Relaxed point defects in CaNi4Ge2 (I4/mcm)

Each is one defect in a periodic cell, named by the atoms that it adds and removes. Nearby atoms may have rearranged, and its site needn't be the most stable one. Unless it was free, the lattice is the bulk crystal's, which may come from another functional.

One interstitial C atom (CCa2Ge4Ni8), relaxed in r2SCAN with the lattice free:
15
Lattice="3.8312 3.5359 -3.6214 3.5361 3.8311 3.6212 3.7827 -3.7827 3.3314" pbc="T T T"
Ca 3.698 3.522 -1.551
Ge 5.267 0.963 -0.403
Ge 6.141 4.863 0.01
C 3.509 0.128 0.615
Ni 4.925 -1.289 0.933
Ni 6.261 2.634 0.861
Ni 8.37 4.743 0.861
Ni 2.278 1.358 1.222
Ni 2.735 -0.948 2.027
Ni 4.584 0.902 2.027
Ca 3.651 3.769 2.07
Ni 8.401 2.603 2.16
Ni 6.456 4.548 2.517
Ge 6.209 2.201 3.218
Ge 4.707 -1.07 3.381
